Relaxed structures from a DFT study of these cases:
- bulk polar (Pca21) ZrO2; stress-free
- bulk fcc Al; stress-free
- a shorted capacitor of polar (Pca21) ZrO2 (001) between Al(111) electrodes; 8 cation planes thick, fcc Al strained to fit the film, abrupt single-domain model

They can include metastable forms, forms that only their symmetry keeps from distorting, and reference structures, such as a clean host or a free molecule. Many lattices were held, and may come from another functional. Learned potentials proposed many of the starting structures, and made any amorphous part.

A periodic stack of film and electrode (20 Al, 32 O and 16 Zr atoms), relaxed in r2SCAN+rVV10 with its third lattice vector free:
68
Lattice="0 5.0591 0 -5.2694 0 0 1.2316 -0.8281 32.6105" pbc="T T T"
O -1.892 0.926 0.591
O -4.527 1.572 0.59
O -1.218 3.578 1.226
O -3.852 3.976 1.226
Zr -5.075 2.571 2.477
Zr -2.44 4.981 2.478
O -0.665 0.877 3.164
O -3.301 1.615 3.166
O -1.384 3.58 3.741
O -4.018 3.971 3.741
Zr -0.139 -0.115 5.028
Zr -2.774 2.607 5.028
O -1.922 0.879 5.697
O -4.557 1.612 5.698
O -1.207 3.575 6.288
O -3.842 3.976 6.288
Zr -2.445 -0.105 7.567
Zr 0.19 2.597 7.567
O -0.66 0.875 8.235
O -3.295 1.617 8.235
O -1.376 3.575 8.828
O -4.011 3.977 8.828
Zr -0.138 -0.105 10.105
Zr -2.774 2.599 10.106
O -1.929 0.866 10.759
O -4.564 1.628 10.758
O -1.207 3.571 11.371
O -3.842 3.982 11.372
Zr -2.43 -0.107 12.64
Zr 0.204 2.603 12.639
O -0.621 0.844 13.254
O -3.257 1.651 13.255
O -1.351 3.56 13.919
O -3.986 3.994 13.921
Zr -0.152 -0.092 15.158
Zr -2.788 2.59 15.157
O -1.971 0.815 15.696
O -4.605 1.681 15.706
O -1.264 3.544 16.493
O -3.899 4.012 16.498
Zr -2.414 -0.133 17.656
Zr 0.218 2.637 17.664
O -0.624 0.834 18.109
O -3.26 1.658 18.115
Al -0.581 1.025 19.972
Al -3.225 1.525 19.981
Al -1.506 3.578 20.203
Al -4.151 4.014 20.224
Al -4.286 0.504 22.489
Al -1.658 0.468 22.459
Al -2.945 2.997 22.462
Al -0.298 3 22.504
Al -2.953 -0.432 24.808
Al -0.324 -0.426 24.79
Al -4.252 2.113 24.786
Al -1.623 2.113 24.778
Al -2.924 1.221 27.077
Al -0.293 1.232 27.066
Al 1.008 3.722 27.141
Al -1.63 3.727 27.16
Al 1.023 0.378 29.32
Al -1.61 0.406 29.364
Al -2.929 2.879 29.55
Al -0.297 2.895 29.554
O -0.267 2.932 31.331
O -2.908 2.978 31.328
Zr -1.539 1.856 32.567
Zr 1.097 4.041 32.574
